Relaxed point defects in CuAuAl2O4 (R-3m)

Each is one defect in a periodic cell, named by the atoms that it adds and removes. Nearby atoms may have rearranged, and its site needn't be the most stable one. Unless it was free, the lattice is the bulk crystal's, which may come from another functional.

O in place of one Au atom (Al24Au11Cu12O49, charge -1), loosely relaxed in r2SCAN:
96
Lattice="8.6253 4.9798 0 0 9.9596 0 0 3.3199 11.7654" pbc="T T T"
Cu 1.456 2.484 0.01
Cu 7.169 7.462 0.01
Cu 8.623 9.98 0.011
O 5.742 9.953 1.849
O 1.436 2.496 1.87
O 0.001 4.991 1.872
O 2.882 4.971 1.852
O 5.756 4.974 1.86
O 1.426 7.461 1.86
O 4.309 7.465 1.858
O 7.188 7.473 1.868
O 2.871 9.956 1.857
O 4.317 12.446 1.858
O 7.2 12.442 1.86
O 8.623 14.949 1.851
Al 2.878 3.315 2.824
Al 1.464 5.795 2.808
Al 4.316 5.807 2.82
Al 7.185 5.812 2.824
Al 0.001 8.328 2.803
Al 2.871 8.296 2.823
Al 5.747 8.295 2.823
Al 8.624 8.302 2.831
Al 1.439 10.791 2.823
Al 4.308 10.787 2.819
Al 7.161 10.774 2.807
Al 5.754 13.275 2.824
O 0.001 6.641 3.731
O -0.001 1.658 3.76
O 4.314 4.147 3.756
O 1.438 4.157 3.765
O 2.87 6.634 3.753
O 5.748 6.637 3.757
O 1.431 9.126 3.752
O 4.31 9.127 3.753
O 7.186 9.135 3.757
O 2.876 11.618 3.756
O 5.755 11.615 3.753
O 7.194 14.102 3.76
O 0 6.644 5.234
Au 1.4 4.21 5.89
Au 2.814 6.634 5.889
Au 5.752 6.632 5.886
Au 1.403 9.073 5.889
Au 4.311 9.129 5.884
Au 7.223 9.185 5.892
Au 2.875 11.626 5.885
Au 5.809 11.621 5.889
Au 7.227 14.048 5.888
Au 4.314 14.107 5.885
Au 8.624 16.598 5.887
O 1.441 4.155 7.997
O 2.875 6.635 8.003
O 5.751 6.64 8.008
O 1.433 9.133 8.004
O 4.311 9.13 8.006
O 7.184 9.133 8.005
O 0 11.622 8.006
O 2.875 11.622 8.007
O 5.751 11.616 8.003
O 4.314 14.11 8.004
O 7.194 14.111 7.996
O 0 6.64 8.059
Al 2.875 4.982 8.947
Al 1.402 7.45 8.919
Al 4.305 7.468 8.94
Al 7.189 7.479 8.941
Al 0.001 9.959 8.947
Al 2.868 9.955 8.94
Al 5.75 9.961 8.948
Al 8.624 10.002 8.919
Al 4.321 12.448 8.939
Al 7.223 12.429 8.918
Al 1.437 12.458 8.939
Al 5.757 14.935 8.938
O 0.001 3.331 9.893
O 1.465 5.792 9.928
O 4.32 5.807 9.902
O 2.865 8.295 9.895
O 5.744 8.295 9.903
O 1.438 10.798 9.902
O 4.304 10.788 9.902
O 7.158 10.774 9.929
O 2.88 13.277 9.9
O 5.76 13.276 9.892
O 8.623 13.312 9.929
O 7.187 15.776 9.9
Cu 0 3.333 11.75
Cu 5.751 13.272 11.748
Cu 2.875 8.29 11.75
Cu 5.75 8.295 11.762
Cu 1.432 10.79 11.76
Cu 4.306 10.788 11.76
Cu 2.875 13.277 11.759
Cu 4.32 15.767 11.76
Cu 7.193 15.767 11.76

O in place of one Au atom (Al24Au11Cu12O49, charge -3), loosely relaxed in r2SCAN:
96
Lattice="8.6253 4.9798 0 0 9.9596 0 0 3.3199 11.7654" pbc="T T T"
Cu 1.451 2.463 0.018
Cu 4.315 2.496 0.01
Cu 5.732 4.991 0.001
Cu 8.581 4.967 0.03
Cu 7.149 7.455 0.011
Cu 2.912 9.942 0.033
O 1.429 2.413 1.836
O 2.907 5.011 1.797
O 1.462 7.514 1.805
O 4.324 7.494 1.839
O 5.725 9.981 1.847
O 8.57 9.95 1.776
O 7.105 12.499 1.806
O 5.744 4.991 1.857
O 7.18 7.457 1.852
O 2.868 9.963 1.88
O 4.282 12.449 1.863
O 8.603 14.924 1.879
Al 2.845 3.342 2.776
Al 1.38 5.832 2.833
Al 4.29 5.825 2.8
Al 7.171 5.811 2.828
Al 2.866 8.293 2.811
Al 5.751 8.313 2.814
Al 8.62 8.315 2.775
Al 1.42 10.777 2.833
Al 4.305 10.793 2.826
Al 7.2 10.815 2.807
Al 5.726 13.29 2.814
Al 8.604 13.253 2.804
O 1.425 4.148 3.543
O 8.583 11.659 3.598
O 4.298 4.16 3.729
O 2.863 6.649 3.708
O 5.735 6.647 3.732
O 8.607 6.636 3.746
O 4.306 9.132 3.746
O 7.177 9.137 3.704
O 1.425 9.123 3.757
O 2.867 11.616 3.768
O 5.736 11.631 3.752
O 7.164 14.11 3.768
Au 1.6 3.868 5.883
Au 4.341 4.182 5.881
O 0.576 5.65 5.877
Au 2.688 6.575 5.886
Au 8.582 6.627 5.884
Au 5.718 6.684 5.879
Au 1.385 9.046 5.874
Au 4.345 9.092 5.878
Au 7.34 9.26 5.869
Au 2.917 11.535 5.885
Au 5.831 11.614 5.88
Au 7.216 14.045 5.875
O 5.74 6.663 8.027
O 1.432 9.161 7.991
O 4.311 9.152 8.009
O 7.183 9.152 8.046
O 2.882 11.642 8.003
O 5.752 11.639 8.004
O 4.315 14.13 8.033
O 7.184 14.138 7.981
O 8.62 16.629 8.023
O 2.873 6.655 8.053
O 8.606 11.678 8.149
O 1.449 4.163 8.224
Al 0.006 5.048 8.922
Al 1.403 7.48 8.935
Al 4.294 7.485 8.942
Al 2.871 9.981 8.927
Al 5.756 9.975 8.946
Al 4.327 12.469 8.947
Al 7.214 12.462 8.945
Al 5.749 14.961 8.936
Al 8.621 14.976 8.928
Al 2.862 5.001 8.996
Al 7.178 7.506 8.953
Al 1.43 12.496 8.995
O 4.323 5.824 9.925
O 2.861 8.343 9.889
O 5.718 8.312 9.913
O 1.445 10.821 9.887
O 4.31 10.804 9.891
O 7.135 10.798 9.947
O 5.774 13.299 9.896
O 8.62 13.386 9.915
O 7.176 15.788 9.888
O 1.466 5.867 9.979
O 8.574 8.292 9.963
O 2.938 13.257 9.962
Cu 2.89 8.35 11.732
Cu 1.463 10.821 11.737
Cu 4.319 10.803 11.748
Cu 8.595 13.349 11.733
Cu 7.133 15.803 11.736
Cu 5.748 13.301 11.755

O in place of one Au atom (Al24Au11Cu12O49, charge -2, atomic moments summing to 0.9 μB), loosely relaxed in r2SCAN:
96
Lattice="8.6253 4.9798 0 0 9.9596 0 0 3.3199 11.7654" pbc="T T T"
Cu 1.448 2.457 0.012
Cu 4.308 2.493 0.005
Cu 0.003 5.019 0.004
Cu 7.156 7.453 0.012
Cu 2.891 9.96 0.007
O 1.467 7.511 1.811
O 4.316 7.485 1.845
O 8.621 9.924 1.832
O 7.114 12.492 1.807
O 1.43 2.462 1.858
O 2.863 4.991 1.851
O 5.732 4.99 1.857
O 7.181 7.461 1.859
O 2.869 9.972 1.864
O 5.742 9.978 1.853
O 4.287 12.454 1.864
O 8.607 14.937 1.86
Al 2.857 3.33 2.804
Al 4.288 5.823 2.811
Al 7.17 5.809 2.822
Al 2.866 8.301 2.807
Al 5.749 8.31 2.815
Al 8.615 8.302 2.808
Al 1.423 10.782 2.822
Al 4.31 10.794 2.82
Al 7.207 10.816 2.819
Al 5.733 13.289 2.813
Al 8.609 13.259 2.797
Al 1.384 5.839 2.864
O 8.586 11.667 3.611
O 1.438 4.123 3.717
O 5.735 6.644 3.738
O 2.863 6.653 3.734
O 4.304 9.138 3.744
O 7.178 9.133 3.731
O 4.301 4.158 3.75
O 8.609 6.634 3.755
O 1.427 9.132 3.755
O 2.868 11.616 3.767
O 5.739 11.632 3.759
O 7.169 14.113 3.764
Au 1.533 3.98 5.88
Au 4.353 4.182 5.879
O 0.519 5.744 5.889
Au 2.761 6.623 5.89
Au 8.577 6.622 5.88
Au 5.717 6.678 5.878
Au 1.385 9.068 5.874
Au 4.321 9.109 5.879
Au 7.254 9.225 5.872
Au 2.905 11.578 5.88
Au 5.825 11.633 5.881
Au 7.227 14.056 5.876
O 1.462 4.139 8.048
O 2.874 6.65 8.036
O 5.744 6.657 8.018
O 1.432 9.148 7.993
O 4.308 9.145 8.013
O 7.181 9.149 8.021
O 2.882 11.632 7.993
O 5.752 11.634 8
O 4.319 14.125 8.009
O 7.19 14.129 7.986
O 8.622 16.619 8.003
O 8.606 11.677 8.146
Al 0.002 5.042 8.897
Al 1.403 7.47 8.941
Al 4.299 7.479 8.946
Al 7.183 7.5 8.94
Al 2.87 9.969 8.934
Al 5.752 9.972 8.948
Al 4.325 12.463 8.939
Al 5.755 14.957 8.934
Al 8.624 14.962 8.936
Al 2.875 4.992 8.96
Al 1.437 12.475 8.957
Al 7.213 12.457 8.954
O 1.467 5.8 9.941
O 4.322 5.814 9.914
O 2.86 8.322 9.904
O 5.731 8.308 9.908
O 8.616 8.315 9.906
O 1.444 10.818 9.884
O 4.304 10.805 9.893
O 7.136 10.787 9.941
O 2.903 13.274 9.917
O 5.763 13.296 9.896
O 8.623 13.37 9.939
O 7.185 15.792 9.885
Cu 1.464 10.818 11.738
Cu 7.141 15.801 11.735
Cu 2.856 8.323 11.762
Cu 5.732 8.308 11.764
Cu 8.606 8.31 11.762
Cu 4.309 10.802 11.752
Cu 5.751 13.297 11.758

Cu in place of one O atom (Al24Au12Cu13O47, charge +1), loosely relaxed in r2SCAN:
96
Lattice="8.6253 4.9798 0 0 9.9596 0 0 3.3199 11.7654" pbc="T T T"
Cu 4.314 2.501 0.008
Cu -0.001 4.983 0.009
Cu 2.896 4.994 0.012
Cu 5.827 5.01 0.012
Cu 4.309 7.48 0.011
Cu 2.802 9.988 0.012
Cu 5.728 9.973 0.013
Cu 0.007 1.103 0.992
O 1.454 2.564 1.871
O 0.001 5.004 1.877
O 2.878 5.013 1.88
O 5.724 5.036 1.88
O 1.459 7.459 1.851
O 4.311 7.511 1.875
O 7.174 7.541 1.869
O 2.902 10.014 1.879
O 5.748 9.99 1.88
O 7.168 12.437 1.851
O 4.316 12.492 1.872
Al 1.441 5.829 2.84
Al 4.292 5.855 2.833
Al 0 8.257 2.777
Al 2.871 8.338 2.806
Al 4.333 10.835 2.832
Al 7.185 10.809 2.84
Al 5.754 13.317 2.805
Al 0.001 3.382 2.851
Al 2.905 3.377 2.85
Al 7.094 5.872 2.903
Al 5.721 8.356 2.851
Al 1.531 10.852 2.904
O 0 1.658 3.715
O 1.376 9.18 3.67
O 7.248 14.159 3.669
O 1.444 4.177 3.787
O 4.333 4.195 3.782
O -0.001 6.656 3.771
O 2.864 6.685 3.779
O 5.719 6.7 3.799
O 4.291 9.174 3.783
O 7.181 9.155 3.787
O 2.907 11.681 3.796
O 5.761 11.664 3.776
Au 1.44 4.169 5.901
Au 4.322 4.169 5.901
Au 5.744 6.646 5.916
Au 0.003 6.651 5.896
Au 2.874 6.657 5.896
Au 1.426 9.14 5.859
Au 4.3 9.147 5.9
Au 7.187 9.14 5.902
Au 0.002 11.617 5.875
Au 2.885 11.628 5.915
Au 5.745 11.633 5.896
Au 7.199 14.12 5.858
O 1.444 4.15 7.999
O 0.001 6.627 8.007
O 2.884 6.635 8.003
O 5.752 6.629 8.012
O 1.443 9.114 8.003
O 4.315 9.12 8.01
O 7.182 9.129 7.998
O 0.001 11.586 7.991
O 2.875 11.61 8.014
O 5.742 11.615 8.006
O 4.312 14.1 8.011
O 7.183 14.093 8.003
Al 2.877 4.971 8.949
Al 1.439 7.461 8.94
Al 7.193 7.46 8.933
Al 0 9.937 8.937
Al 2.876 9.944 8.946
Al 5.748 9.951 8.949
Al 1.433 12.44 8.934
Al 7.186 12.44 8.941
Al 5.749 14.923 8.947
Al 0.001 4.958 8.969
Al 4.318 7.462 8.963
Al 4.307 12.442 8.964
O 0 3.28 9.858
O 1.447 5.809 9.904
O 4.315 5.801 9.914
O 0 8.285 9.912
O 2.88 8.288 9.916
O 5.762 8.292 9.912
O 1.439 10.765 9.905
O 4.31 10.779 9.917
O 7.179 10.788 9.903
O 2.862 13.272 9.912
O 5.744 13.269 9.919
O 7.185 15.744 9.905
Cu 1.581 5.962 11.748
Cu 7.047 10.937 11.747
Cu 8.617 17.516 11.673
Cu 1.527 10.68 11.758
Cu 7.101 15.652 11.759

Cu in place of one O atom (Al24Au12Cu13O47, charge -1), loosely relaxed in r2SCAN:
96
Lattice="8.6253 4.9798 0 0 9.9596 0 0 3.3199 11.7654" pbc="T T T"
Cu 0.001 4.993 0.002
Cu 1.51 2.447 0.065
Cu 7.123 7.429 0.063
O 1.487 7.492 1.743
O 7.138 12.471 1.74
O 2.895 4.964 1.824
O 5.734 4.994 1.833
O 4.334 7.474 1.839
O 5.73 9.941 1.827
O 8.622 9.902 1.807
O 0.003 9.992 1.82
O 2.89 9.972 1.839
O 4.291 12.453 1.837
O 1.438 2.472 1.89
O 7.187 7.454 1.891
Al 8.624 13.297 2.635
Al 1.457 5.802 2.675
Al 7.164 10.782 2.674
Al 0 3.312 2.835
Al 2.876 3.314 2.818
Al 4.315 5.811 2.8
Al 7.18 5.805 2.813
Al 2.883 8.301 2.786
Al 5.748 8.293 2.821
Al 1.446 10.786 2.816
Al 4.308 10.791 2.802
Al 5.74 13.282 2.782
O 1.447 4.143 3.716
O 4.309 4.151 3.743
O 2.885 6.643 3.695
O 1.447 9.131 3.69
O 4.314 9.13 3.746
O 7.176 9.119 3.726
O 5.735 11.626 3.693
O 7.176 14.11 3.678
O -0.001 1.64 3.765
O 5.741 6.629 3.759
O 2.882 11.613 3.76
Cu 8.619 11.656 4.199
Au 7.22 14.047 5.844
Au 4.313 4.148 5.865
Au 1.41 4.197 5.875
Au 2.832 6.633 5.865
Au 5.748 6.631 5.86
Au 1.414 9.081 5.851
Au 4.311 9.128 5.863
Au 7.208 9.164 5.881
Au -0.001 11.614 5.867
Au 2.878 11.622 5.861
Au 5.793 11.62 5.865
Au 8.623 11.599 6.402
O 2.86 6.637 8.041
O 5.744 6.645 7.958
O 1.437 9.113 8.016
O 4.311 9.128 7.979
O 7.195 9.145 8.045
O 0.001 11.634 7.968
O 2.885 11.626 7.96
O 5.769 11.617 8.044
O 4.318 14.106 7.983
O 7.192 14.092 8.026
O 1.433 4.167 8.053
O 0.003 6.629 8.452
Al 4.311 7.461 8.919
Al 7.179 7.478 8.91
Al 0 9.971 8.916
Al 2.87 9.963 8.905
Al 4.318 12.441 8.922
Al 1.448 12.458 8.911
Al 5.758 14.941 8.907
Al 2.887 4.973 8.956
Al 5.74 9.955 8.954
Al 0.003 4.954 9.091
Al 1.46 7.48 9.07
Al 7.169 12.461 9.071
O 1.446 10.816 9.841
O 7.18 15.799 9.842
O 4.345 5.803 9.881
O 2.9 8.318 9.905
O 5.728 8.276 9.88
O 8.624 8.262 9.909
O 4.281 10.781 9.881
O 2.899 13.253 9.884
O 5.727 13.296 9.909
O 1.538 5.756 10.019
O 0.004 8.419 9.974
O 7.092 10.733 10.017
Cu 4.321 5.808 11.741
Cu 2.93 8.306 11.745
Cu 5.731 8.29 11.739
Cu 1.501 10.829 11.677
Cu 4.302 10.787 11.742
Cu 0 13.272 11.745
Cu 2.897 13.266 11.743
Cu 5.693 13.284 11.749
Cu 7.123 15.817 11.676

Al in place of one O atom (Al25Au12Cu12O47, charge +1), loosely relaxed in r2SCAN:
96
Lattice="8.6253 4.9798 0 0 9.9596 0 0 3.3199 11.7654" pbc="T T T"
Cu 0.021 4.765 0.018
Cu 5.798 5.009 0.002
Cu 2.907 5.066 0.002
Cu 1.416 7.47 0.001
Cu 2.81 10.013 0.009
Cu 5.721 10.023 0.003
Cu 7.212 12.448 0
Cu 8.612 14.673 0.269
Al 0.068 1.996 0.705
O 1.459 7.416 1.848
O 7.171 12.389 1.85
O 0.005 4.919 1.918
O 2.873 4.96 1.871
O 5.741 4.994 1.864
O 4.317 7.467 1.859
O 7.247 7.451 1.9
O 5.758 9.931 1.868
O 2.886 9.979 1.873
O 4.316 12.444 1.859
O 1.392 2.472 1.954
Al 1.442 5.787 2.831
Al 4.3 5.806 2.828
Al 0 8.219 2.772
Al 2.868 8.291 2.802
Al 4.332 10.786 2.83
Al 7.189 10.763 2.828
Al 5.761 13.267 2.803
Al 2.907 3.325 2.861
Al 7.117 5.803 2.89
Al 5.724 8.304 2.86
Al 1.519 10.789 2.922
Al 0.006 3.357 3.025
O 1.378 9.127 3.671
O 7.246 14.108 3.67
O 1.473 4.146 3.825
O 4.34 4.15 3.763
O 0.002 6.611 3.754
O 2.871 6.64 3.759
O 5.726 6.649 3.781
O 8.617 6.564 3.756
O 4.29 9.127 3.767
O 7.158 9.115 3.816
O 2.915 11.629 3.797
O 5.761 11.614 3.757
Au 1.433 4.142 5.934
Au 2.881 6.646 5.871
Au 5.746 6.638 5.916
Au 1.426 9.12 5.865
Au 4.302 9.127 5.891
Au 7.187 9.122 5.935
Au 0 11.591 5.926
Au 2.877 11.615 5.926
Au 5.739 11.62 5.878
Au 8.618 11.612 5.876
Au 4.323 14.11 5.891
Au 7.192 14.097 5.864
O 1.422 4.117 8.008
O 5.76 6.638 8.019
O 2.905 6.653 7.967
O 1.433 9.126 8.014
O 4.309 9.133 8.001
O 7.19 9.109 8.016
O 2.857 11.618 8.027
O 5.714 11.631 7.983
O 8.612 11.609 7.969
O 4.307 14.111 8.005
O 7.18 14.105 8.012
O 8.62 16.578 8.032
Al 2.869 4.976 8.906
Al 1.428 7.462 8.902
Al 4.319 7.473 8.945
Al 2.861 9.955 8.945
Al 5.742 9.959 8.917
Al 7.183 12.444 8.913
Al 5.752 14.935 8.943
Al 7.202 7.465 8.985
Al 8.619 9.941 8.987
Al 1.411 12.444 8.987
Al 4.294 12.453 8.953
Al 8.619 14.919 8.964
O 1.467 5.819 9.798
O 7.139 10.802 9.835
O 4.318 5.813 9.906
O 2.88 8.296 9.908
O 5.745 8.304 9.913
O 1.433 10.772 9.925
O 4.295 10.788 9.911
O 2.863 13.287 9.917
O 5.733 13.279 9.914
O 8.621 13.252 9.905
O 7.178 15.751 9.922
O 8.617 8.271 9.953
Cu 2.041 6.122 11.599
Cu 6.67 11.064 11.657
Cu 4.216 10.791 11.763
Cu 4.438 15.765 11.761

Al in place of one O atom (Al25Au12Cu12O47, charge +3), loosely relaxed in r2SCAN:
96
Lattice="8.6253 4.9798 0 0 9.9596 0 0 3.3199 11.7654" pbc="T T T"
Cu 5.729 4.949 0.025
Cu 1.402 7.482 0.018
Cu 2.894 9.935 0.02
Cu 0.005 9.968 0.035
Cu 7.228 12.458 0.018
O 1.478 2.469 1.826
O 2.924 4.923 1.829
O 0.001 5.069 1.821
O 7.136 7.441 1.817
O 5.679 9.906 1.809
O 5.765 4.946 1.893
O 4.274 7.438 1.858
O 1.36 7.455 1.947
O 2.843 9.937 1.891
O 4.337 12.415 1.868
O 7.253 12.435 1.944
O 8.617 14.988 1.89
Al 8.616 8.237 2.532
Al 7.056 10.749 2.621
Al 1.553 5.775 2.654
Al 2.91 3.282 2.79
Al 4.334 5.786 2.817
Al 7.168 5.818 2.834
Al 2.867 8.284 2.844
Al 5.701 8.261 2.781
Al 1.439 10.8 2.835
Al 4.278 10.763 2.814
Al 5.747 13.261 2.849
Al 8.62 13.395 2.801
O 7.262 9.144 3.633
O 1.33 4.167 3.673
O 2.865 6.592 3.749
O 8.614 6.7 3.747
O 5.755 11.561 3.746
O 4.306 4.121 3.781
O 5.745 6.642 3.773
O 1.422 9.148 3.799
O 4.306 9.107 3.771
O 2.863 11.626 3.787
O 7.19 14.116 3.803
Al 8.576 9.551 4.772
Au 0.018 6.815 5.397
Au 2.836 6.628 5.879
Au 5.702 6.579 5.887
Au 8.622 6.775 5.866
Au 4.192 9.118 5.882
Au 1.399 9.19 5.889
Au 2.905 11.603 5.887
Au 5.81 11.566 5.866
Au 4.424 14.059 5.885
Au 7.225 14.131 5.894
Au 1.785 4.097 6.142
Au 6.802 8.989 6.177
O 1.441 9.174 7.949
O 7.203 14.149 7.949
O 2.882 6.641 7.971
O 0.012 6.654 7.984
O 5.76 6.661 7.992
O 4.321 9.143 7.982
O 2.88 11.645 7.976
O 5.766 11.613 7.957
O 0.006 11.677 7.986
O 4.323 14.121 7.976
O 1.43 4.17 8.158
O 7.22 9.151 8.178
Al 1.418 7.482 8.893
Al 4.307 7.482 8.94
Al 0.009 9.994 8.927
Al 2.879 9.976 8.938
Al 4.335 12.463 8.93
Al 7.227 12.46 8.889
Al 5.762 14.957 8.939
Al 2.891 5.002 9.006
Al 0.01 5.053 9.004
Al 7.198 7.487 9.028
Al 5.751 9.982 9.009
Al 1.443 12.468 9.018
O 5.779 13.293 9.849
O 4.328 5.821 9.898
O 1.464 5.865 9.921
O 2.861 8.318 9.86
O 5.713 8.298 9.938
O 0.009 8.352 9.859
O 1.446 10.802 9.902
O 4.31 10.809 9.889
O 7.177 10.852 9.92
O 2.926 13.277 9.928
O 7.198 15.777 9.905
O 0.013 3.317 9.977
Cu 1.507 5.821 11.741
Cu 2.902 8.279 11.715
Cu 0.006 8.412 11.701
Cu 7.121 10.802 11.737
Cu 5.718 13.256 11.7
Cu 4.281 10.789 11.751
Cu 4.343 15.762 11.76

Al in place of one O atom (Al25Au12Cu12O47, charge -1), loosely relaxed in r2SCAN:
96
Lattice="8.6253 4.9798 0 0 9.9596 0 0 3.3199 11.7654" pbc="T T T"
Cu 1.44 2.481 0.018
Cu 1.482 7.448 0.028
Cu 7.252 7.45 0.048
Cu 4.286 7.452 0.041
Cu 2.834 9.905 0.05
Cu 0.088 4.956 0.088
Cu 5.794 9.888 0.122
O 5.823 5.095 1.601
O 4.269 12.326 1.659
O 7.363 12.348 1.721
O 2.887 4.964 1.823
O 0.097 9.972 1.809
O 1.472 2.464 1.872
O 0.056 4.943 1.945
O 1.485 7.422 1.906
O 4.363 7.464 1.886
O 7.257 7.477 1.895
O 2.938 9.898 1.886
O 5.805 9.884 1.941
Al 5.795 13.268 2.123
Al 4.378 5.775 2.725
Al 7.248 5.803 2.729
Al 0.061 8.331 2.747
Al 2.949 3.275 2.761
Al 7.224 10.745 2.809
Al 1.513 10.773 2.822
Al 4.357 10.759 2.796
Al 0.07 3.28 2.875
Al 1.514 5.754 2.869
Al 5.798 8.243 2.872
Al 2.925 8.261 2.857
O 4.538 4.052 3.369
O 7.091 14.072 3.429
O 5.775 11.778 3.491
O 5.81 6.542 3.725
O 1.493 9.136 3.745
O 2.963 11.602 3.719
O 0.046 1.593 3.768
O 1.557 4.059 3.784
O 2.995 6.577 3.757
O 4.369 9.098 3.803
O 7.225 9.053 3.814
Al 5.835 13.339 4.521
Au 0.001 6.684 4.704
Au 1.482 4.156 5.902
Au 5.794 6.454 5.855
Au 2.894 6.558 5.875
Au 1.478 9.077 5.896
Au 4.333 9.073 5.889
Au 7.263 9.114 5.885
Au 0.009 11.529 5.879
Au 2.927 11.617 5.905
Au 5.793 11.403 6.086
Au 7.486 13.502 6.233
Au 4.355 13.978 6.178
O 5.753 6.628 7.949
O 1.449 4.172 8.001
O 2.851 6.645 7.977
O 1.414 9.15 8.033
O 4.292 9.172 7.969
O 7.196 9.18 7.955
O 0.004 11.621 7.977
O 2.869 11.634 8.067
O 8.599 11.658 8.138
O 5.731 11.665 8.281
O 4.301 14.107 8.333
O 7.17 14.14 8.278
Al 0.004 5.035 8.931
Al 1.404 7.472 8.946
Al 4.294 7.499 8.863
Al 7.188 7.502 8.866
Al 1.425 12.463 8.948
Al 2.864 4.997 9.007
Al 2.843 9.973 8.957
Al 5.741 9.998 8.982
Al 8.616 14.957 9.014
Al 4.298 12.458 9.12
Al 7.208 12.453 9.105
Al 5.745 14.96 9.061
O 5.743 8.319 9.774
O 1.474 5.805 9.939
O 4.311 5.94 9.877
O 2.875 8.308 9.871
O 8.608 8.324 9.853
O 1.405 10.808 9.932
O 7.181 15.895 9.903
O 0.059 8.33 10.027
O 4.244 10.74 9.976
O 7.203 10.723 9.993
O 2.785 13.26 9.993
O 5.759 13.292 10.105
Cu 4.186 5.815 11.648
Cu 5.782 8.415 11.574
Cu 0.056 3.344 11.711
Cu 2.857 8.303 11.727
Cu 7.373 15.768 11.683

Al in place of one O atom (Al25Au12Cu12O47, charge +2, atomic moments summing to 0.7 μB), loosely relaxed in r2SCAN:
96
Lattice="8.6253 4.9798 0 0 9.9596 0 0 3.3199 11.7654" pbc="T T T"
Cu 0.006 4.875 0.013
Cu 5.799 5.006 0.006
Cu 1.427 7.443 0.002
Cu 2.819 10 0.011
Cu 5.71 10.013 0.001
Cu 7.199 12.416 0.002
Cu 8.612 14.552 0.15
Al 0.031 1.772 0.771
O 1.393 2.462 1.872
O 0.004 4.933 1.895
O 2.877 4.965 1.864
O 5.751 5.002 1.873
O 1.445 7.432 1.852
O 7.25 7.438 1.852
O 4.317 7.476 1.859
O 5.755 9.939 1.865
O 2.879 9.984 1.878
O 7.187 12.408 1.855
O 4.316 12.454 1.858
Al 1.448 5.788 2.829
Al 4.297 5.815 2.826
Al 0.002 8.192 2.825
Al 2.869 8.296 2.803
Al 4.336 10.796 2.828
Al 7.184 10.766 2.828
Al 5.761 13.274 2.804
Al 2.922 3.34 2.86
Al 7.094 5.811 2.931
Al 5.707 8.32 2.862
Al 0.006 3.368 2.978
Al 1.541 10.794 2.95
O 0.001 1.597 3.718
O 1.375 9.132 3.68
O 7.254 14.113 3.678
O 1.47 4.132 3.795
O 4.346 4.162 3.77
O 0.003 6.592 3.772
O 2.868 6.645 3.76
O 5.724 6.671 3.783
O 4.283 9.141 3.773
O 7.162 9.105 3.792
O 5.765 11.621 3.759
O 2.913 11.651 3.79
Au 1.445 4.144 5.923
Au 2.879 6.645 5.879
Au 5.744 6.638 5.922
Au 1.423 9.124 5.879
Au 4.296 9.134 5.895
Au 7.182 9.123 5.924
Au 0.002 11.597 5.913
Au 2.88 11.623 5.927
Au 5.747 11.624 5.882
Au 8.62 11.613 5.894
Au 4.326 14.116 5.895
Au 7.197 14.098 5.876
O 1.426 4.136 8.01
O 5.759 6.638 8.017
O 2.895 6.651 7.978
O 1.433 9.128 8.013
O 4.308 9.132 8.001
O 7.191 9.119 8.012
O 2.859 11.62 8.023
O 5.723 11.629 7.985
O 8.619 11.612 7.987
O 4.31 14.11 8.004
O 7.183 14.107 8.012
O 8.621 16.582 8.025
Al 2.875 4.977 8.918
Al 1.433 7.469 8.914
Al 4.319 7.473 8.947
Al 2.865 9.958 8.946
Al 5.741 9.958 8.922
Al 7.181 12.448 8.918
Al 5.751 14.936 8.945
Al 7.196 7.467 8.971
Al 8.621 9.946 8.979
Al 1.42 12.447 8.973
Al 4.297 12.453 8.952
Al 8.62 14.926 8.96
O 1.466 5.824 9.844
O 4.314 5.813 9.908
O 2.881 8.298 9.909
O 5.749 8.306 9.916
O 8.619 8.27 9.933
O 1.434 10.775 9.926
O 4.3 10.79 9.911
O 7.148 10.804 9.856
O 2.865 13.288 9.92
O 5.735 13.279 9.914
O 8.621 13.258 9.914
O 7.18 15.754 9.924
Cu 1.915 6.11 11.648
Cu 6.747 11.063 11.668
Cu 2.919 8.368 11.763
Cu 4.243 10.803 11.761
Cu 4.391 15.778 11.759
